Relaxed crystal structures

PtTeSe (P3m1), relaxed in optB86b-vdW:
{"group": "P3m1", "cell": {"a": 3.937, "c": 5.047}, "sites": [["Pt", "1a", 0, 0, 0], ["Te", "1b", "1/3", "2/3", 0.2764], ["Se", "1c", "2/3", "1/3", 0.7494]]}

PtTeSe (P-3m1), relaxed in optB86b-vdW:
{"group": "P-3m1", "cell": {"a": 3.937, "c": 10.2}, "sites": [["Pt", "2c", 0, 0, 0.234], ["Te", "2d", "1/3", "2/3", 0.369], ["Se", "2d", "2/3", "1/3", 0.1091]]}

Pt3Te2Se4 (P3m1), relaxed in optB86b-vdW:
{"group": "P3m1", "cell": {"a": 3.888, "c": 15.056}, "sites": [["Pt", "1a", 0, 0, 0], ["Pt", "1a", 0, 0, 0.3195], ["Pt", "1a", 0, 0, 0.6601], ["Se", "1b", "1/3", "2/3", 0.083], ["Te", "1b", "1/3", "2/3", 0.4132], ["Te", "1b", "1/3", "2/3", 0.7546], ["Se", "1c", "2/3", "1/3", 0.2338], ["Se", "1c", "2/3", "1/3", 0.5746], ["Se", "1c", "2/3", "1/3", 0.918]]}

BiPt2Te3 (P3m1), relaxed in optB86b-vdW:
{"group": "P3m1", "cell": {"a": 4.076, "c": 10.636}, "sites": [["Pt", "1a", 0, 0, 0], ["Pt", "1a", 0, 0, 0.4881], ["Te", "1b", "1/3", "2/3", 0.1285], ["Bi", "1b", "1/3", "2/3", 0.6281], ["Te", "1c", "2/3", "1/3", 0.364], ["Te", "1c", "2/3", "1/3", 0.8707]]}

Pt3Te2Se4 (C2/m), relaxed in optB86b-vdW:
{"group": "C2/m", "cell": {"a": 6.723, "b": 11.647, "c": 5.105, "beta": 88.94}, "sites": [["Pt", "2a", 0, 0, 0], ["Pt", "4g", 0, 0.3299, 0], ["Te", "4i", 0.3324, 0, 0.2785], ["Se", "8j", 0.3278, 0.3356, 0.248]]}

Pt3Te2Se4 (C2/m), relaxed in optB86b-vdW:
{"group": "C2/m", "cell": {"a": 20.147, "b": 3.884, "c": 5.072, "beta": 89.58}, "sites": [["Pt", "2a", 0, 0, 0], ["Pt", "4i", 0.3316, 0, -0.0043], ["Te", "4i", 0.1118, 0, 0.2876], ["Se", "4i", 0.7774, 0, 0.2531], ["Se", "4i", 0.4425, 0, 0.2394]]}

Pt3Te2Se4 (C2/m), relaxed in r2SCAN:
{"group": "C2/m", "cell": {"a": 19.743, "b": 3.809, "c": 6.045, "beta": 89.12}, "sites": [["Pt", "2a", 0, 0, 0], ["Pt", "4i", 0.3317, 0, -0.0114], ["Te", "4i", 0.1107, 0, 0.2537], ["Se", "4i", 0.779, 0, 0.2133], ["Se", "4i", 0.4406, 0, 0.1985]]}
